Relaxed structures: P42/mnm SnO2(101) on Cmcm MgTi2O5(001)

2 cells of SnO2(101) on 3 of MgTi2O5(001), with [11-1] along [310]; the film is strained by +2.1% and −2.3% in the plane and +0.1% along its normal. The learned potential PET-MAD placed the film on the substrate, for up to three pairs of terminations. DFT then relaxed up to 6 Å on each side of the interface, with the rest of the substrate held and the rest of the film rigid, and the same atoms of each slab alone.

The interface (12 Mg, 116 O, 28 Sn and 24 Ti atoms), relaxed in r2SCAN+rVV10:
180
Lattice="5.5974 4.8526 0 -5.5974 4.8526 0 0 0 50.4" pbc="T T F"
O -1.865 2.626 6.607
O 1.867 2.626 6.607
O 0.001 7.479 6.607
Mg 0 2.023 6.732
Mg -1.866 6.875 6.732
Mg 1.865 6.875 6.732
O -0.001 0.435 7.824
O -1.867 5.288 7.824
O 1.864 5.288 7.824
Ti -1.867 3.538 8.302
Ti 1.865 3.538 8.302
Ti -0.001 8.39 8.302
O -0.002 3.073 8.458
O -1.867 7.925 8.458
O 1.864 7.925 8.458
O -1.867 1.778 9.635
O 1.865 1.778 9.635
O -0.001 6.631 9.635
Ti 0.002 1.262 9.701
Ti -1.864 6.115 9.701
Ti 1.868 6.115 9.701
O -1.865 4.399 10.146
O 1.866 4.399 10.146
O 0 9.252 10.146
O 0 2.116 11.506
Mg -1.866 2.945 11.506
Mg 1.866 2.945 11.506
O -1.866 6.968 11.506
O 1.866 6.968 11.506
Mg 0 7.798 11.506
O -1.866 4.396 12.866
O 1.866 4.396 12.866
O 0 9.249 12.866
Ti 0 1.293 13.332
Ti -1.866 6.145 13.332
Ti 1.866 6.145 13.332
O -1.866 1.808 13.376
O 1.866 1.808 13.376
O 0 6.661 13.376
O 0 3.044 14.621
O -1.866 7.897 14.621
O 1.866 7.897 14.621
Ti -1.866 3.56 14.665
Ti 1.866 3.56 14.665
Ti 0 8.412 14.665
O 0 0.456 15.131
O -1.866 5.309 15.131
O 1.866 5.309 15.131
Mg 0 1.907 16.491
O -1.866 2.737 16.491
O 1.866 2.737 16.491
Mg -1.866 6.76 16.491
Mg 1.866 6.76 16.491
O 0 7.589 16.491
O 0 0.456 17.851
O -1.866 5.309 17.851
O 1.866 5.309 17.851
Ti -1.866 3.56 18.317
Ti 1.866 3.56 18.317
Ti 0 8.412 18.317
O 0 3.044 18.36
O -1.866 7.897 18.36
O 1.866 7.897 18.36
Ti 0 1.293 19.649
O -1.866 1.808 19.605
O 1.866 1.808 19.605
Ti -1.866 6.145 19.649
Ti 1.866 6.145 19.649
O 0 6.661 19.605
O -1.866 4.396 20.115
O 1.866 4.396 20.115
O 0 9.249 20.115
Mg -1.849 2.917 21.44
O 0.071 2.09 21.492
Mg 1.945 2.981 21.504
O -1.859 6.918 21.467
O 1.798 7.009 21.471
Mg -0.092 7.885 21.553
O -1.714 4.389 22.755
O 1.94 4.54 22.805
O 0.002 9.304 22.995
Ti 0.11 1.343 23.289
O -1.836 1.724 23.305
Ti 1.746 6.325 23.27
O 2.041 1.923 23.424
Ti -1.847 6.005 23.402
O -0.164 6.815 23.46
O 1.922 8.017 24.093
O 0.062 3.127 24.205
Ti -1.748 3.308 24.474
Ti 1.832 3.793 24.528
Ti 0.213 8.505 24.892
O 3.651 4.111 24.98
O 1.335 5.495 25.142
O 0.392 0.613 25.24
O -1.99 5.039 25.179
O -0.781 7.336 26.195
O -1.362 2.58 26.263
O 1.702 2.999 26.324
O 1.511 8.13 26.457
Sn 0.36 1.654 27.025
Sn 3.424 3.83 27.038
Sn 0.702 6.297 27.022
Sn -2.393 4.14 27.147
O -0.582 4.897 27.812
O 4.992 4.908 27.846
O 2.32 5.421 27.844
O -3.468 5.645 27.842
O 0.596 2.495 28.91
O -2.175 3.137 28.941
O 0.68 7.234 28.931
O -2.087 7.875 28.902
Sn -0.488 4.026 29.709
Sn -3.321 6.449 29.712
Sn 2.363 6.394 29.704
Sn -0.43 8.804 29.684
O -4.402 4.898 30.493
O 1.205 4.885 30.498
O -1.631 5.518 30.498
O 4.013 5.478 30.502
O -0.335 3.069 31.546
O -0.335 7.921 31.546
O 2.453 2.474 31.55
O 2.453 7.327 31.55
Sn -1.491 1.565 32.354
Sn -4.291 3.99 32.354
Sn 1.307 3.99 32.354
Sn -1.491 6.418 32.354
O 0.162 0.654 33.157
O -2.648 4.911 33.16
O 2.949 4.911 33.16
O 0.162 5.507 33.157
O -1.394 2.474 34.21
O 1.415 3.069 34.206
O -1.394 7.327 34.21
O 1.415 7.921 34.206
Sn 0.259 1.565 35.013
Sn -2.541 3.99 35.013
Sn 3.057 3.99 35.013
Sn 0.259 6.418 35.013
O -0.898 4.911 35.82
O 4.699 4.911 35.82
O -3.685 5.507 35.817
O 1.912 5.507 35.817
O 0.356 2.474 36.87
O -2.432 3.069 36.866
O 3.165 3.069 36.866
O 0.356 7.327 36.87
Sn -0.791 3.99 37.673
Sn -3.589 6.418 37.673
Sn 2.009 6.418 37.673
Sn -0.791 8.842 37.673
O -4.746 4.911 38.48
O 0.852 4.911 38.48
O -1.935 5.507 38.477
O 3.662 5.507 38.477
O 2.125 2.481 39.524
O -0.676 3.079 39.526
O 2.125 7.334 39.524
O -0.676 7.931 39.526
Sn -1.816 1.596 40.333
Sn 0.981 3.961 40.333
Sn -1.816 6.448 40.333
Sn 0.981 8.813 40.333
O -0.144 0.656 41.045
O -2.945 4.903 41.045
O 2.653 4.903 41.045
O -0.144 5.508 41.045
O -1.655 2.472 42.249
O 1.144 3.084 42.248
O -1.655 7.324 42.249
O 1.144 7.937 42.248
Sn 0.044 1.391 42.931
Sn -2.757 4.164 42.932
Sn 2.841 4.164 42.932
Sn 0.044 6.243 42.931
O -1.134 4.862 43.793
O 4.463 4.862 43.793
O -3.932 5.547 43.794
O 1.665 5.547 43.794

The strained slab of P42/mnm SnO2(101) alone (56 O and 28 Sn atoms), relaxed in r2SCAN+rVV10:
84
Lattice="5.5974 4.8526 0 -5.5974 4.8526 0 0 0 30.72" pbc="T T F"
O -1.13 2.435 6.589
O 1.668 3.116 6.588
O -1.13 7.287 6.589
O 1.668 7.968 6.588
Sn 0.49 1.736 7.444
Sn -2.309 3.815 7.444
Sn 3.289 3.815 7.444
Sn 0.49 6.588 7.444
O -0.618 4.898 8.127
O 4.98 4.898 8.127
O -3.416 5.505 8.128
O 2.181 5.505 8.128
O 0.67 2.477 9.323
O -2.128 3.074 9.325
O 3.469 3.074 9.325
O 0.67 7.329 9.323
Sn -0.456 4.019 10.042
Sn -3.256 6.384 10.043
Sn 2.342 6.384 10.043
Sn -0.456 8.872 10.042
O -4.395 4.904 10.846
O 1.202 4.904 10.846
O -1.597 5.498 10.848
O 4.001 5.498 10.848
O 2.461 2.474 11.896
O -0.328 3.069 11.892
O 2.461 7.327 11.896
O -0.328 7.922 11.892
Sn -1.484 1.565 12.7
Sn -4.284 3.99 12.7
Sn 1.314 3.99 12.7
Sn -1.484 6.418 12.7
O 0.17 0.654 13.503
O -2.641 4.912 13.506
O 2.956 4.911 13.506
O 0.17 5.507 13.503
O -1.387 2.474 14.556
O 1.422 3.069 14.552
O -1.387 7.327 14.556
O 1.422 7.922 14.552
Sn 0.266 1.565 15.359
Sn -2.534 3.99 15.359
Sn 3.064 3.99 15.359
Sn 0.266 6.418 15.359
O -0.891 4.912 16.166
O 4.706 4.912 16.166
O -3.678 5.507 16.163
O 1.92 5.507 16.163
O 0.363 2.474 17.216
O -2.425 3.069 17.212
O 3.172 3.069 17.212
O 0.363 7.327 17.216
Sn -0.784 3.99 18.019
Sn -3.582 6.418 18.019
Sn 2.016 6.418 18.019
Sn -0.784 8.843 18.019
O -4.739 4.911 18.825
O 0.859 4.911 18.825
O -1.928 5.507 18.823
O 3.67 5.507 18.823
O 2.132 2.481 19.87
O -0.669 3.079 19.872
O 2.132 7.334 19.87
O -0.669 7.931 19.872
Sn -1.809 1.596 20.679
Sn 0.988 3.961 20.678
Sn -1.809 6.449 20.679
Sn 0.988 8.814 20.678
O -0.137 0.656 21.391
O -2.937 4.903 21.39
O 2.66 4.903 21.39
O -0.137 5.508 21.391
O -1.648 2.472 22.595
O 1.151 3.084 22.594
O -1.648 7.325 22.595
O 1.151 7.937 22.594
Sn 0.052 1.391 23.277
Sn -2.749 4.165 23.278
Sn 2.848 4.165 23.278
Sn 0.052 6.244 23.277
O -1.127 4.862 24.139
O 4.47 4.862 24.139
O -3.925 5.548 24.14
O 1.672 5.548 24.14

The interface (12 Mg, 116 O, 28 Sn and 24 Ti atoms), relaxed in r2SCAN+rVV10:
180
Lattice="5.5974 4.8526 0 -5.5974 4.8526 0 0 0 51.2" pbc="T T F"
O -1.867 4.427 6.873
O 1.865 4.427 6.873
O -0.001 9.279 6.873
O -1.866 1.772 7.353
O 1.866 1.772 7.353
O 0 6.624 7.353
Ti -0.002 1.22 7.523
Ti -1.868 6.073 7.523
Ti 1.864 6.073 7.523
Ti -1.867 3.481 8.536
Ti 1.864 3.481 8.536
Ti -0.001 8.333 8.536
O 0 3.031 8.613
O -1.866 7.883 8.613
O 1.866 7.883 8.613
O -0.001 0.427 9.161
O -1.867 5.279 9.161
O 1.865 5.279 9.161
Mg 0 1.929 10.519
O -1.866 2.743 10.467
O 1.866 2.743 10.467
Mg -1.866 6.781 10.519
Mg 1.865 6.782 10.519
O 0 7.596 10.467
O 0 0.456 11.843
O -1.866 5.309 11.843
O 1.866 5.309 11.843
Ti -1.866 3.56 12.309
Ti 1.866 3.56 12.309
Ti 0 8.412 12.309
O 0 3.044 12.353
O -1.866 7.897 12.353
O 1.866 7.897 12.353
Ti 0 1.293 13.642
O -1.866 1.808 13.598
O 1.866 1.808 13.598
Ti -1.866 6.145 13.642
Ti 1.866 6.145 13.642
O 0 6.661 13.598
O -1.866 4.396 14.108
O 1.866 4.396 14.108
O 0 9.249 14.108
O 0 2.116 15.468
Mg -1.866 2.945 15.468
Mg 1.866 2.945 15.468
O -1.866 6.968 15.468
O 1.866 6.968 15.468
Mg 0 7.798 15.468
O -1.866 4.396 16.828
O 1.866 4.396 16.828
O 0 9.249 16.828
Ti 0 1.293 17.294
O -1.866 1.808 17.338
O 1.866 1.808 17.338
Ti -1.866 6.145 17.294
Ti 1.866 6.145 17.294
O 0 6.661 17.338
O 0 3.044 18.583
Ti -1.866 3.56 18.627
Ti 1.866 3.56 18.627
O -1.866 7.897 18.583
O 1.866 7.897 18.583
Ti 0 8.412 18.627
O 0 0.456 19.093
O -1.866 5.309 19.093
O 1.866 5.309 19.093
O 1.879 2.759 20.446
Mg 0.011 1.912 20.46
O -1.88 2.749 20.456
Mg 1.87 6.739 20.477
Mg -1.874 6.75 20.472
O 0.004 7.565 20.461
O 0.03 0.387 21.773
O -1.89 5.332 21.855
O 1.907 5.342 21.858
O 0.008 3.089 22.277
Ti -1.857 3.579 22.252
Ti 1.872 3.631 22.251
Ti 0.01 8.355 22.288
O -1.857 7.87 22.378
O 1.856 7.876 22.422
Ti -0.012 1.193 23.535
O -1.798 1.825 23.483
O 1.811 1.779 23.5
Ti -1.897 6.16 23.708
Ti 1.898 6.205 23.855
O -0.012 6.662 23.856
O -0.072 9.194 24.037
O -1.795 4.41 24.07
O 1.804 4.418 24.09
Mg -1.565 2.908 25.245
Mg 1.593 2.863 25.185
O -0.002 1.713 25.526
Mg -0.397 8.033 25.543
O 2.303 6.825 25.588
O -2.171 6.968 25.554
O -1.649 4.119 26.799
O 4.056 4.353 26.76
O 1.019 8.724 26.784
O 1.234 3.788 26.855
Sn -0.038 0.6 27.472
Sn -3.092 2.853 27.606
Sn 2.911 2.924 27.594
Sn -0.124 4.984 27.708
O -3.921 6.259 28.316
O -1.094 6.695 28.328
O -1.288 1.931 28.36
O 1.531 6.1 28.381
O -2.751 3.741 29.445
O 0.093 9.255 29.406
O 2.94 3.735 29.467
O 0.09 4.262 29.542
Sn -1.106 2.781 30.245
Sn 1.761 5.225 30.242
Sn -3.854 5.289 30.205
Sn -0.981 7.696 30.213
O 0.589 1.899 31.035
O 3.391 6.15 31.041
O -2.166 6.174 31.005
O 0.637 6.753 31.028
O -0.926 3.73 32.078
O -3.715 4.325 32.074
O 1.883 4.325 32.074
O -0.926 8.582 32.078
Sn 0.726 2.821 32.882
Sn -2.073 5.246 32.882
Sn 3.524 5.246 32.882
Sn 0.726 7.673 32.882
O -0.431 1.315 33.688
O -0.431 6.167 33.688
O -3.217 6.763 33.685
O 2.38 6.763 33.685
O 0.824 3.73 34.738
O -1.965 4.325 34.734
O 3.633 4.325 34.734
O 0.824 8.582 34.738
Sn -0.323 0.393 35.541
Sn -3.121 2.821 35.541
Sn 2.476 2.821 35.541
Sn -0.323 5.246 35.541
O 1.319 1.315 36.348
O -1.467 1.91 36.345
O 1.319 6.167 36.348
O -1.467 6.763 36.345
O -3.024 3.73 37.398
O 2.574 3.73 37.398
O -0.215 4.325 37.394
O -0.215 9.177 37.394
Sn -1.371 2.821 38.201
Sn -4.171 5.246 38.201
Sn 1.427 5.246 38.201
Sn -1.371 7.673 38.201
O 0.283 1.91 39.005
O -2.528 6.167 39.007
O 3.069 6.167 39.007
O 0.283 6.763 39.005
O -1.255 3.737 40.052
O -4.056 4.335 40.054
O 1.542 4.335 40.054
O -1.255 8.589 40.052
Sn 0.401 2.852 40.861
Sn -2.399 5.217 40.861
Sn 3.199 5.217 40.861
Sn 0.401 7.704 40.861
O -0.727 1.306 41.572
O 2.074 1.911 41.573
O -0.727 6.159 41.572
O 2.074 6.764 41.573
O 0.562 3.728 42.777
O -2.236 4.34 42.776
O 3.362 4.34 42.776
O 0.562 8.58 42.777
Sn -0.539 0.568 43.46
Sn 2.262 2.647 43.459
Sn -0.539 5.42 43.46
Sn 2.262 7.499 43.459
O 1.083 1.265 44.321
O -1.714 1.951 44.322
O 1.083 6.118 44.321
O -1.715 6.803 44.322
